Relaxed structures from a DFT study of gaseous C6H5I; name: iodobenzene

They can include metastable forms and fragments. An ion may have rearranged or come apart. Learned potentials proposed many of the starting structures.

The neutral form of the molecule with SMILES Ic1ccccc1 (6 C, 5 H and 1 I atoms, singlet), relaxed in ωB97X-D3(BJ):
12
pbc="F F F"
I 3.139 -1.251 -0.083
C 1.204 -0.48 -0.033
C 1.017 0.894 0.04
C -0.276 1.402 0.076
C -1.369 0.545 0.038
C -1.168 -0.827 -0.036
C 0.121 -1.347 -0.073
H 1.871 1.561 0.07
H -0.426 2.475 0.134
H -2.376 0.946 0.066
H -2.016 -1.502 -0.066
H 0.28 -2.417 -0.131

The cation of the molecule with SMILES Ic1ccccc1 (6 C, 5 H and 1 I atoms, charge +1, doublet), relaxed in ωB97X-D3(BJ):
12
pbc="F F F"
I 2.993 -0.975 -1.018
C 1.18 -0.384 -0.402
C 0.955 0.99 -0.111
C -0.288 1.382 0.31
C -1.312 0.427 0.447
C -1.093 -0.933 0.16
C 0.142 -1.348 -0.262
H 1.763 1.703 -0.225
H -0.485 2.423 0.538
H -2.294 0.747 0.78
H -1.9 -1.646 0.273
H 0.34 -2.388 -0.489

The anion of the molecule with SMILES Ic1ccccc1 (6 C, 5 H and 1 I atoms, charge -1, doublet), relaxed in ωB97X-D3(BJ):
12
pbc="F F F"
I 3.69 -1.204 -1.189
C 1.126 -0.368 -0.366
C 0.902 0.967 -0.078
C -0.366 1.382 0.332
C -1.399 0.457 0.452
C -1.161 -0.884 0.161
C 0.107 -1.297 -0.249
H 1.711 1.687 -0.172
H -0.55 2.431 0.558
H -2.386 0.78 0.772
H -1.968 -1.608 0.255
H 0.295 -2.343 -0.477

The neutral form of the molecule with SMILES Ic1[c]cccc1 (6 C, 4 H and 1 I atoms, doublet), relaxed in ωB97X-D3(BJ):
11
pbc="F F F"
I 3.388 -0.882 0.194
C 1.357 -0.447 0.085
C 0.421 -1.437 0.138
C -0.937 -1.257 0.076
C -1.382 0.06 -0.052
C -0.465 1.106 -0.111
C 0.902 0.866 -0.044
H -1.634 -2.086 0.123
H -2.445 0.265 -0.106
H -0.819 2.126 -0.211
H 1.613 1.684 -0.091

The cation of the molecule with SMILES Ic1[c]cccc1 (6 C, 4 H and 1 I atoms, charge +1, singlet), relaxed in ωB97X-D3(BJ):
11
pbc="F F F"
I 3.328 -0.719 1.017
C 1.397 -0.327 0.439
C 0.312 -1.058 0.605
C -0.99 -1.203 0.428
C -1.362 -0.013 -0.258
C -0.426 0.966 -0.581
C 0.916 0.828 -0.249
H -1.666 -2 0.706
H -2.413 0.086 -0.511
H -0.751 1.857 -1.104
H 1.656 1.584 -0.493

The anion of the molecule with SMILES Ic1[c]cccc1 (6 C, 4 H and 1 I atoms, charge -1, singlet), relaxed in ωB97X-D3(BJ):
11
pbc="F F F"
I 3.352 -1.109 0.095
C 1.203 -0.618 0.013
C 0.302 -1.629 -0.156
C -1.025 -1.136 -0.19
C -1.36 0.211 -0.066
C -0.358 1.167 0.104
C 0.966 0.748 0.146
H -1.849 -1.841 -0.323
H -2.403 0.524 -0.103
H -0.601 2.222 0.203
H 1.774 1.461 0.275
